Relaxed structures: C2/c Y2SiO5(10-1) on F-43m InSb(100)

1 cell of Y2SiO5(10-1) on 4 of InSb(100), with [010] along [001]; the film is strained by +4.5% and −2.6% in the plane and −0.7% along its normal. The learned potential PET-MAD placed the film on the substrate, for up to three pairs of terminations. DFT then relaxed up to 6 Å on each side of the interface, with the rest of the substrate held and the rest of the film rigid, and the same atoms of each slab alone.

The interface (28 In, 80 O, 28 Sb, 16 Si and 32 Y atoms), relaxed in r2SCAN+rVV10:
184
Lattice="4.6157 4.6157 0 -9.2313 9.2313 0 0 0 56" pbc="T T F"
Sb -0.364 2.307 7.316
Sb -4.979 6.922 7.316
In -2.288 6.902 7.341
Sb 0.401 6.923 7.318
In -6.904 11.518 7.341
Sb -4.214 11.539 7.318
In -4.61 4.614 9.013
In 0.002 4.613 9.011
In -9.226 9.23 9.013
In -4.613 9.229 9.011
Sb -2.303 4.629 10.67
Sb 2.312 4.602 10.667
Sb -6.919 9.244 10.67
Sb -2.304 9.218 10.667
In -2.308 2.308 12.283
In 2.308 2.308 12.283
In -6.923 6.923 12.283
In -2.308 6.924 12.283
Sb 0 2.308 13.915
Sb -4.616 6.923 13.915
Sb 0 6.923 13.915
Sb -4.616 11.539 13.915
In 0 0 15.547
In -4.616 4.616 15.547
In 0 4.616 15.547
In -4.616 9.231 15.547
Sb -2.308 4.616 17.179
Sb 2.308 4.616 17.179
Sb -6.923 9.231 17.179
Sb -2.308 9.231 17.179
In -2.308 2.308 18.811
In 2.308 2.308 18.811
In -6.923 6.923 18.811
In -2.308 6.924 18.811
Sb 0 2.308 20.442
Sb -4.616 6.923 20.442
Sb 0 6.923 20.442
Sb -4.616 11.539 20.442
In 0 0 22.074
In -4.616 4.616 22.074
In 0 4.616 22.074
In -4.616 9.231 22.074
Sb -2.309 4.558 23.71
Sb 2.294 4.618 23.688
Sb -6.893 9.298 23.698
Sb -2.317 9.287 23.677
In -2.282 6.945 25.23
In -2.383 11.604 25.316
In 2.117 6.849 25.395
In -6.819 11.604 25.385
Sb 0.01 1.857 26.807
Sb -4.596 6.582 26.804
Sb -0.169 7.138 27.174
Sb -4.525 11.956 27.166
In -0.676 4.451 27.438
In -4.633 9.24 27.533
O -1.716 3.784 29.309
O -5.756 8.885 29.389
O -6.717 11.566 29.721
O -4.497 4.557 29.771
Y 0.153 2.28 29.92
Y -4.553 6.868 29.971
O -2.846 8.17 30.107
O 3.501 5.237 30.178
Si -2.979 4.181 30.276
Si -6.299 10.107 30.324
Y -0.94 7.149 30.764
Y -4.67 12.655 30.786
O -2.615 5.597 31.033
O -7.719 9.676 31.024
O 1.311 7.585 31.316
O 0.267 4.989 31.448
O -5.152 10.48 31.427
O -2.407 11.389 31.411
Y 2.345 5.721 31.991
Y -3.258 9.346 31.956
O -0.472 2.513 32.078
O -4.634 7.572 32.122
Si -0.048 3.977 32.696
O 4.087 4.304 32.728
Si -6.098 7.129 32.722
O -1.81 7.66 32.698
Y -3.214 5.786 33.236
Y -7.915 10.323 33.232
O 1.392 3.508 33.353
O -5.61 5.718 33.409
O -1.142 4.633 33.684
O -6.796 8.227 33.67
O -3.525 9.672 34.234
O 2.054 6.007 34.254
O -3.707 3.917 34.524
O -6.054 10.807 34.539
Y 3.21 3.924 34.692
Y -1.436 8.514 34.693
O 0.463 0.622 35.163
O -2.746 6.642 35.165
Si 1.42 7.134 35.225
Si -4.641 10.306 35.224
Y -1.333 4.932 35.915
Y -7.053 8.441 35.913
O 0.044 6.682 35.998
O -4.183 11.676 35.995
O -2.1 2.872 36.384
O -4.995 9.217 36.388
O 0.546 3.672 36.557
O -5.793 6.56 36.559
Y -0.224 1.613 37.027
O 3.015 4.476 36.95
Y -3.736 7.334 37.032
O -1.991 8.716 36.951
Si 1.637 4.026 37.72
Si -1.535 10.088 37.722
O -2.025 5.921 37.78
O -8.043 9.137 37.778
Y -0.156 7.235 38.252
Y -4.74 11.88 38.252
O 2.162 2.647 38.445
O -4.76 4.957 38.439
O 1.006 5.143 38.702
O -2.661 10.705 38.704
O -0.383 1.938 39.268
O -4.046 7.499 39.271
O -2.897 3.069 39.538
O -5.205 9.993 39.53
Y -2.886 5.405 39.722
Y -7.533 9.994 39.722
O -1.017 6.718 40.192
O -4.226 12.739 40.194
Si -1.506 2.555 40.254
Si -4.676 8.615 40.255
Y 0.698 5.306 40.943
Y -2.814 11.028 40.945
O -1.048 3.925 41.025
O -6.052 8.163 41.028
O 2.756 6.082 41.418
O -3.581 8.968 41.414
O 1.957 3.425 41.589
O -0.935 9.769 41.586
O -3.081 5.957 41.98
O -8.087 10.197 41.981
Y 4.015 4.199 42.062
Y -1.704 7.709 42.057
Si -4.46 5.507 42.75
Si 1.601 2.338 42.752
O -0.292 6.001 42.807
O -3.505 12.017 42.81
Y -1.605 4.13 43.281
Y -6.252 8.716 43.282
O -3.934 4.127 43.474
O -6.241 11.053 43.468
O 0.498 2.974 43.759
O -5.093 6.61 43.758
O 3.716 4.397 44.273
O -1.898 8.017 44.264
O -2.057 2.288 44.547
O -4.407 9.174 44.529
Y 0.217 6.86 44.727
Y -4.366 11.513 44.731
Si 3.064 5.502 45.243
Si -3.011 8.661 45.229
O -1.208 4.99 45.262
O -7.104 8.314 45.267
O 1.635 5.071 45.937
O -2.583 10.086 45.935
Y 0.253 3.295 46.057
Y -5.417 6.838 46.062
O -0.542 1.244 46.476
O -3.372 7.647 46.455
O -0.439 7.205 46.81
O -4.693 12.162 46.83
O 2.005 2.107 46.972
O -4.217 5.109 47.017
Y -2.036 5.692 47.117
Y -7.791 9.149 47.122
O -0.292 4.529 47.867
O -6.651 7.386 47.87
Si -0.129 8.427 47.9
Si -5.942 11.845 47.884
Y 1.516 5.624 48.128
Y -3.148 10.207 48.118
O 2.897 3.989 48.641
O -1.521 8.814 48.632
O 1.137 7.769 48.69
O -5.321 10.547 48.655

The strained slab of C2/c Y2SiO5(10-1) alone (80 O, 16 Si and 32 Y atoms), relaxed in r2SCAN+rVV10:
128
Lattice="4.6157 4.6157 0 -9.2313 9.2313 0 0 0 33.6" pbc="T T F"
O -7.13 11.088 7.038
O -1.719 3.613 7.276
O -5.976 8.505 7.285
O -4.442 4.529 7.503
Y 0.024 2.32 7.702
Y -4.573 6.894 7.78
Si -6.38 9.944 7.917
O 3.575 5.137 8.039
O -2.842 8.109 7.985
Si -2.978 4.118 8.145
Y -0.978 7.108 8.718
O -5.077 10.548 8.744
Y -4.428 12.693 8.788
O -2.615 5.53 8.936
O -7.55 9.685 9.074
O 1.218 7.581 9.247
O 0.287 4.986 9.321
O -2.531 11.329 9.474
Y -3.391 9.306 9.778
O -0.455 2.506 9.921
Y 2.362 5.717 9.858
O -4.706 7.514 9.922
Si -0.042 3.971 10.558
O 4.113 4.3 10.634
O -1.863 7.688 10.583
Si -6.111 7.095 10.675
Y -3.22 5.757 11.125
Y -7.905 10.368 11.139
O 1.4 3.516 11.226
O -5.543 5.75 11.414
O -1.129 4.619 11.56
O -6.737 8.248 11.604
O 2.065 6.012 12.127
O -3.545 9.669 12.088
O -3.701 3.909 12.418
O -6.027 10.826 12.402
Y 3.218 3.92 12.584
Y -1.428 8.509 12.584
O 0.471 0.617 13.054
O -2.738 6.638 13.056
Si 1.428 7.13 13.116
Si -4.633 10.301 13.115
Y -1.325 4.928 13.806
Y -7.045 8.436 13.804
O 0.052 6.678 13.889
O -4.175 11.672 13.887
O -2.092 2.867 14.275
O -4.987 9.213 14.279
O 0.554 3.668 14.448
O -5.785 6.556 14.45
O 3.023 4.472 14.841
O -1.983 8.711 14.842
Y -0.216 1.608 14.918
Y -3.728 7.33 14.924
Si 1.645 4.021 15.611
Si -1.527 10.084 15.614
O -2.017 5.916 15.671
O -8.034 9.132 15.669
Y -0.148 7.231 16.143
Y -4.732 11.876 16.143
O 2.17 2.642 16.336
O -4.752 4.952 16.33
O 1.014 5.138 16.593
O -2.653 10.701 16.596
O -0.375 1.933 17.159
O -4.038 7.494 17.162
O -2.889 3.064 17.429
O -5.196 9.989 17.421
Y -2.878 5.4 17.613
Y -7.525 9.99 17.613
Si -1.498 2.55 18.145
O -1.009 6.714 18.083
Si -4.668 8.61 18.146
O -4.218 12.734 18.085
Y 0.706 5.301 18.834
Y -2.806 11.024 18.836
O -1.04 3.921 18.916
O -6.044 8.158 18.919
O 2.764 6.078 19.309
O -3.573 8.964 19.305
O 1.965 3.421 19.48
O -0.927 9.764 19.477
O -3.073 5.952 19.871
Y -1.696 7.704 19.948
O -8.079 10.192 19.872
Y 4.023 4.195 19.953
Si 1.609 2.333 20.643
Si -4.452 5.502 20.641
O -0.284 5.997 20.699
O -3.497 12.012 20.701
Y -1.597 4.125 21.173
Y -6.244 8.711 21.173
O -3.926 4.123 21.365
O -6.233 11.049 21.359
O -5.085 6.606 21.649
O 0.506 2.97 21.651
O 3.724 4.392 22.164
O -1.89 8.012 22.155
O -2.049 2.284 22.438
O -4.399 9.17 22.42
Y 0.225 6.856 22.618
Y -4.358 11.508 22.622
Si 3.072 5.497 23.134
Si -3.004 8.657 23.12
O -1.2 4.985 23.154
O -7.096 8.309 23.158
O 1.643 5.067 23.828
O -2.575 10.082 23.826
Y 0.261 3.29 23.948
Y -5.409 6.834 23.953
O -3.364 7.642 24.346
O -0.534 1.24 24.367
O -0.431 7.2 24.702
O -4.685 12.157 24.721
O 2.013 2.102 24.863
O -4.209 5.104 24.908
Y -2.028 5.687 25.008
Y -7.783 9.144 25.013
O -0.284 4.525 25.759
O -6.643 7.382 25.761
Si -0.121 8.423 25.791
Si -5.934 11.84 25.775
Y 1.524 5.62 26.019
Y -3.14 10.202 26.009
O 2.905 3.985 26.532
O -1.513 8.809 26.523
O -5.313 10.542 26.546
O 1.145 7.764 26.581

The interface (28 In, 80 O, 28 Sb, 16 Si and 32 Y atoms), relaxed in r2SCAN+rVV10:
184
Lattice="4.6157 4.6157 0 -9.2313 9.2313 0 0 0 56" pbc="T T F"
Sb -0.364 2.307 7.049
Sb -4.979 6.922 7.049
In -2.288 6.902 7.074
Sb 0.401 6.923 7.051
In -6.904 11.518 7.074
Sb -4.214 11.539 7.051
In -4.61 4.614 8.746
In 0.002 4.613 8.744
In -9.226 9.23 8.746
In -4.613 9.229 8.744
Sb -2.303 4.629 10.403
Sb 2.312 4.602 10.4
Sb -6.919 9.244 10.403
Sb -2.304 9.218 10.4
In -2.308 2.308 12.016
In 2.308 2.308 12.016
In -6.923 6.923 12.016
In -2.308 6.924 12.016
Sb 0 2.308 13.648
Sb -4.616 6.923 13.648
Sb 0 6.923 13.648
Sb -4.616 11.539 13.648
In 0 0 15.28
In -4.616 4.616 15.28
In 0 4.616 15.28
In -4.616 9.231 15.28
Sb -2.308 4.616 16.911
Sb 2.308 4.616 16.911
Sb -6.923 9.231 16.911
Sb -2.308 9.231 16.911
In -2.308 2.308 18.543
In 2.308 2.308 18.543
In -6.923 6.923 18.543
In -2.308 6.924 18.543
Sb 0 2.308 20.175
Sb -4.616 6.923 20.175
Sb 0 6.923 20.175
Sb -4.616 11.539 20.175
In 0 0 21.807
In -4.616 4.616 21.807
In 0 4.616 21.807
In -4.616 9.231 21.807
Sb -2.288 4.602 23.447
Sb 2.277 4.652 23.436
Sb -6.904 9.246 23.389
Sb -2.31 9.288 23.44
In -2.119 6.949 25.023
In -6.756 11.539 25.008
In 2.277 6.933 25.147
In -6.946 7.01 25.092
Sb 0.103 1.795 26.541
Sb -4.518 6.611 26.52
Sb -4.633 11.975 26.879
Sb -0.009 7.161 26.991
In -4.215 9.298 27.125
In 0.107 4.416 27.381
O -2.24 11.225 29.114
O -0.761 3.628 29.291
O 1.613 4.671 29.264
O -3.642 8.961 29.297
Y -1.367 1.496 29.467
Y -4.85 7.133 29.597
Si -2.775 10.107 30.13
Si 0.473 4.037 30.28
O 4.469 4.61 30.258
O -3.2 6.021 30.318
Y -1.331 7.081 30.738
Y -5.735 11.926 30.711
O -1.467 9.352 30.818
O 1.194 2.737 30.961
O -3.795 10.792 31.21
O -0.097 5.169 31.281
O -1.484 1.99 31.685
O -5.263 7.365 31.795
O -6.348 9.905 31.828
O 0.616 7.701 31.919
Y 0.576 0.8 32.14
Y -4.046 5.365 32.201
O -2.136 6.72 32.692
Si 1.99 7.194 32.672
Si -5.842 8.592 32.679
O -5.37 12.718 32.662
Y -3.938 11.054 33.429
O -2.229 3.955 33.48
Y -0.441 5.325 33.477
O -7.213 8.231 33.508
O 1.646 6.09 33.823
O -4.725 8.986 33.803
O 0.79 3.483 34.087
O -2.096 9.799 34.056
O -0.006 1.008 34.425
Y 2.871 4.223 34.519
O -4.248 5.982 34.457
Y -2.873 7.733 34.514
Si 0.424 2.378 35.224
Si -1.021 10.163 35.222
O -1.468 6.042 35.28
O -4.682 12.057 35.282
Y -2.782 4.17 35.754
Y -7.429 8.756 35.754
O 1.814 1.862 35.941
O -0.495 8.783 35.947
O -0.702 2.995 36.206
O -6.266 6.664 36.204
O 2.527 4.404 36.773
O -3.04 8.075 36.77
O 1.369 6.899 37.032
O -5.554 9.205 37.04
Y -0.959 6.9 37.224
Y -5.543 11.541 37.224
O -2.268 5.028 37.696
O -3.675 12.855 37.694
Si 1.898 5.52 37.757
Si -4.163 8.691 37.755
Y -0.856 3.318 38.447
Y -6.575 6.827 38.445
O 0.522 5.068 38.529
O -3.705 10.062 38.527
O 2.993 5.873 38.916
O -4.517 7.603 38.92
O 1.024 2.058 39.088
O -0.7 9.562 39.091
O -1.513 7.102 39.483
O -5.738 12.093 39.482
Y -3.258 5.72 39.564
Y -8.977 9.23 39.559
Si 2.115 2.412 40.252
O -1.547 4.306 40.312
Si -1.057 8.474 40.254
O -2.949 12.138 40.309
Y 0.322 5.621 40.784
Y -4.263 10.266 40.783
O 0.333 7.958 40.97
O -6.591 10.264 40.976
O 1.484 3.529 41.234
O -2.183 9.091 41.236
O 0.095 0.324 41.799
O -3.569 5.885 41.803
O 2.197 6.07 42.07
O -4.727 8.379 42.062
Y -2.408 3.791 42.254
Y -7.055 8.38 42.254
O -0.539 5.104 42.724
O -3.748 11.124 42.726
Si 3.588 5.556 42.785
Si -4.199 7.001 42.786
Y 1.176 3.692 43.474
Y -2.336 9.414 43.477
O -0.57 2.311 43.557
O -5.575 6.548 43.559
O 3.244 4.462 43.94
O -3.108 7.348 43.944
O -0.482 8.154 44.12
O -6.798 11.072 44.125
O -2.609 4.293 44.52
O -7.556 8.582 44.519
Y -1.258 6.096 44.641
Y -4.74 11.845 44.645
O 0.155 4.387 45.329
Si 0.608 8.509 45.277
Si -7.157 9.981 45.278
O -3.034 10.432 45.332
Y -1.251 2.479 45.792
Y -5.741 7.222 45.794
O 1.055 7.133 46.047
O -5.783 9.532 46.053
O 0.891 1.337 46.202
O -4.598 5.073 46.204
O -1.424 6.359 46.913
O -4.999 12.012 46.916
O 2.903 5.21 46.983
O -3.857 7.684 46.979
Y 0.597 5.081 47.264
Y -3.729 9.989 47.267
O -0.628 3.287 47.717
O -6.55 6.599 47.719
Si 3.5 3.918 47.858
Si -2.565 7.088 47.855
Y 0.674 1.754 48.319
Y -5.019 5.297 48.322
O 2.086 3.372 48.485
O -2.026 8.503 48.487
O -3.123 6.052 48.953
O -4.698 13.708 48.959

The strained slab of C2/c Y2SiO5(10-1) alone (80 O, 16 Si and 32 Y atoms), relaxed in r2SCAN+rVV10:
128
Lattice="4.6157 4.6157 0 -9.2313 9.2313 0 0 0 33.6" pbc="T T F"
O -0.49 3.432 6.849
O -2.078 11.081 6.848
O 1.945 4.551 7.323
O -3.199 8.646 7.324
Y -1.235 1.536 7.483
Y -4.795 7.206 7.483
Si 0.536 4 7.955
Si -2.643 10.054 7.954
O -3.26 5.919 8.103
O -9.177 9.235 8.104
Y -1.48 7.152 8.548
Y -5.793 12.069 8.551
O 1.135 2.703 8.821
O -1.341 9.456 8.814
O -0.2 5.134 8.893
O -3.772 10.793 8.897
O -1.476 1.958 9.602
O -5.214 7.45 9.603
O 0.574 7.61 9.765
O -6.252 10.013 9.758
Y 0.668 0.824 10.027
Y -4.082 5.307 10.028
O -2.178 6.711 10.48
Si 1.958 7.166 10.532
Si -5.803 8.635 10.53
O -5.35 12.768 10.483
Y -0.456 5.312 11.17
Y -3.945 11.051 11.173
O -2.259 3.955 11.281
O -7.207 8.237 11.283
O 1.606 6.074 11.686
O -4.712 8.991 11.684
O 0.786 3.459 11.86
O -2.089 9.802 11.852
O 0.002 0.984 12.264
Y 2.866 4.218 12.335
O -4.239 5.982 12.261
Y -2.857 7.728 12.33
Si 0.436 2.372 13.021
Si -1.008 10.156 13.018
O -1.456 6.035 13.076
O -4.67 12.051 13.078
Y -2.77 4.163 13.55
Y -7.417 8.75 13.55
O 1.826 1.856 13.737
O -0.483 8.777 13.743
O -0.69 2.988 14.003
O -6.254 6.657 14
O 2.54 4.398 14.569
O -3.028 8.068 14.566
O 1.382 6.892 14.828
O -5.542 9.199 14.836
Y -0.946 6.893 15.02
Y -5.531 11.535 15.02
O -2.256 5.022 15.492
O -3.662 12.848 15.49
Si 1.91 5.514 15.553
Si -4.151 8.685 15.552
Y -0.843 3.312 16.243
Y -6.563 6.82 16.241
O 0.534 5.061 16.326
O -3.693 10.056 16.323
O 3.005 5.867 16.712
O -4.505 7.597 16.716
O 1.036 2.052 16.884
O -0.688 9.555 16.887
O -1.501 7.096 17.279
O -5.726 12.087 17.278
Y -3.246 5.714 17.36
Y -8.965 9.223 17.355
Si 2.127 2.406 18.048
O -1.535 4.3 18.108
Si -1.045 8.468 18.05
O -2.937 12.132 18.106
Y 0.334 5.615 18.58
Y -4.25 10.26 18.58
O 0.345 7.952 18.766
O -6.579 10.257 18.772
O 1.496 3.522 19.03
O -2.171 9.085 19.032
O 0.107 0.318 19.595
O -3.557 5.878 19.599
O 2.209 6.064 19.866
O -4.715 8.373 19.858
Y -2.396 3.784 20.05
Y -7.043 8.374 20.05
O -0.527 5.098 20.52
O -3.736 11.118 20.522
Si 3.6 5.55 20.581
Si -4.186 6.994 20.583
Y 1.188 3.685 21.271
Y -2.324 9.408 21.273
O -0.558 2.305 21.353
O -5.562 6.542 21.355
O 3.256 4.456 21.736
O -3.096 7.342 21.74
O -0.47 8.147 21.916
O -6.785 11.066 21.921
O -2.597 4.287 22.316
O -7.544 8.576 22.316
Y -1.246 6.09 22.437
Y -4.728 11.838 22.441
O 0.168 4.381 23.125
Si 0.62 8.503 23.073
Si -7.144 9.975 23.074
O -3.022 10.425 23.128
Y -1.238 2.473 23.588
Y -5.729 7.216 23.59
O 1.068 7.126 23.844
O -5.771 9.525 23.849
O 0.903 1.33 23.998
O -4.586 5.067 24
O -1.412 6.353 24.709
O -4.987 12.005 24.712
O 2.915 5.203 24.779
O -3.844 7.678 24.775
Y 0.61 5.074 25.06
Y -3.717 9.982 25.063
O -0.616 3.28 25.514
O -6.538 6.593 25.515
Si 3.512 3.911 25.655
Si -2.553 7.082 25.651
Y 0.686 1.747 26.115
Y -5.007 5.291 26.118
O 2.098 3.366 26.282
O -2.014 8.497 26.283
O -3.111 6.046 26.749
O -4.686 13.701 26.755

The interface (28 In, 80 O, 28 Sb, 16 Si and 32 Y atoms), relaxed in r2SCAN+rVV10:
184
Lattice="4.6157 4.6157 0 -9.2313 9.2313 0 0 0 57.6" pbc="T T F"
Sb 0.006 2.305 7.242
Sb -4.61 6.92 7.242
In 0.005 0.554 9.349
In -4.611 5.17 9.349
In 0.006 4.045 9.353
In -4.609 8.661 9.353
Sb -2.301 4.619 10.877
Sb 2.311 4.62 10.879
Sb -6.917 9.235 10.877
Sb -2.305 9.236 10.879
In -2.288 6.929 12.538
In 2.287 6.929 12.536
In -6.903 11.545 12.538
In -2.329 11.545 12.536
Sb 0 2.308 14.16
Sb -4.616 6.923 14.16
Sb 0 6.923 14.16
Sb -4.616 11.539 14.16
In 0 0 15.792
In -4.616 4.616 15.792
In 0 4.616 15.792
In -4.616 9.231 15.792
Sb -2.308 4.616 17.424
Sb 2.308 4.616 17.424
Sb -6.923 9.231 17.424
Sb -2.308 9.231 17.424
In -2.308 2.308 19.055
In 2.308 2.308 19.055
In -6.923 6.923 19.055
In -2.308 6.924 19.055
Sb 0 2.308 20.687
Sb -4.616 6.923 20.687
Sb 0 6.923 20.687
Sb -4.616 11.539 20.687
In 0 0 22.319
In -4.616 4.616 22.319
In 0 4.616 22.319
In -4.616 9.231 22.319
Sb -2.308 4.616 23.951
Sb 2.308 4.616 23.951
Sb -6.923 9.231 23.951
Sb -2.308 9.231 23.951
In -6.837 6.903 25.626
In -2.469 6.899 25.635
In 2.221 6.94 25.562
In -6.762 11.524 25.564
Sb 0.066 2.707 26.961
Sb -0.194 7.64 27.162
Sb -4.512 11.791 27.335
Sb -4.692 6.705 27.458
In 1.221 5.065 28.009
In -5.103 9.303 28.469
In 3.99 5.184 28.639
In -2.835 3.876 29.519
Sb -0.897 6.163 29.534
Sb -7.485 9.198 30.168
O -4.204 8.736 30.401
O -1.279 2.208 30.542
Y 0.636 3.206 30.922
Y -4.945 6.676 30.951
O 2.404 4.41 31.141
O -1.786 9.718 31.093
O -7.112 10.872 31.517
O -3.697 5.08 31.648
Si -3.226 9.195 31.617
Si 2.814 5.872 31.767
Y -0.441 7.936 32.12
Y -5.155 12.292 32.133
O -2.78 7.802 32.384
O -4.024 10.271 32.543
O -0.51 0.726 32.627
O 1.67 6.651 32.593
O 0.189 3.403 33.057
O -5.331 7.112 33.116
O -0.874 5.949 33.409
O -7.915 8.117 33.53
Y -3.184 5.926 33.622
Y -7.865 10.449 33.667
O -6.043 11.82 34.02
Si -0.394 4.527 34.08
Si -6.445 7.678 34.136
O 0.071 8.69 34.085
Y 1.433 6.954 34.806
Y -4.248 10.48 34.803
O -1.772 4.097 34.866
O -6.034 9.091 34.875
O 0.723 4.841 35.225
O -2.147 11.195 35.296
O 3.308 5.711 35.478
O -3.034 8.609 35.465
O 1.175 1.887 35.851
Y 2.568 3.643 35.914
O -3.803 6.123 35.862
Y -0.945 9.348 35.934
Si -0.208 1.452 36.619
Si -3.38 7.514 36.622
O 0.746 7.962 36.679
O -5.272 11.178 36.677
Y -2.001 4.661 37.151
Y -6.585 9.306 37.151
O -1.99 6.998 37.338
O -8.914 9.304 37.344
O -0.839 2.569 37.601
O -4.506 8.131 37.604
O 2.388 3.98 38.167
O -1.276 9.54 38.17
O -0.126 5.11 38.437
O -7.049 7.419 38.429
Y -0.115 7.446 38.621
Y -4.762 12.036 38.621
O -2.862 4.144 39.091
O -6.071 10.164 39.093
Si 1.265 4.596 39.153
Si -1.906 10.656 39.154
Y -1.147 2.732 39.842
Y -4.659 8.454 39.844
O 1.723 5.967 39.924
O -3.282 10.204 39.927
O 0.911 3.508 40.317
O -5.426 6.394 40.313
O 0.113 0.851 40.488
O -2.78 7.194 40.485
O -0.31 7.998 40.879
O -5.316 12.238 40.88
Y -3.549 5.135 40.956
Y -7.061 10.856 40.961
Si -1.689 7.548 41.649
O -2.137 3.427 41.706
Si 4.371 4.379 41.651
O -5.35 9.443 41.709
Y 1.166 6.171 42.181
Y -3.482 10.757 42.181
O -1.163 6.169 42.373
O -8.086 8.479 42.367
O 3.245 4.996 42.633
O -2.319 8.665 42.631
O -3.708 5.46 43.196
O -7.372 11.021 43.2
O 0.701 4.284 43.459
O -6.222 6.591 43.467
Y -1.627 4.285 43.651
Y -6.211 8.927 43.651
O 1.68 7.029 44.123
O -4.343 10.24 44.121
Si 1.23 2.906 44.184
Si -4.831 6.077 44.182
Y 3.092 5.319 44.874
Y -2.627 8.828 44.872
O -0.147 2.453 44.956
O -4.373 7.447 44.954
O 2.32 3.253 45.341
O -0.559 9.598 45.337
O -1.37 6.977 45.522
O -4.285 13.29 45.517
O -2.128 4.487 45.917
O -6.412 9.429 45.917
Y 0.688 7.749 46.042
Y -5.061 11.233 46.038
Si -1.729 5.886 46.675
O 2.394 6.337 46.729
Si -7.811 9.03 46.674
O -3.648 9.523 46.726
Y -0.313 3.127 47.191
Y -5.054 7.615 47.189
O -0.355 5.437 47.45
O -7.364 7.653 47.445
O 0.83 0.978 47.601
O -2.913 6.473 47.599
O 0.429 7.917 48.313
O -5.227 11.495 48.31
O 1.571 3.589 48.376
O -5.516 5.73 48.38
Y 1.699 5.894 48.664
Y -3.206 10.217 48.661
O -1.122 2.504 49.116
O -4.432 8.423 49.114
Si 2.863 2.993 49.252
Si -0.304 9.054 49.256
Y 0.409 1.202 49.719
Y -3.129 6.89 49.716
O 3.402 4.408 49.884
O -1.717 8.508 49.882
O -6.926 11.188 50.35
O -3.886 4.997 50.356
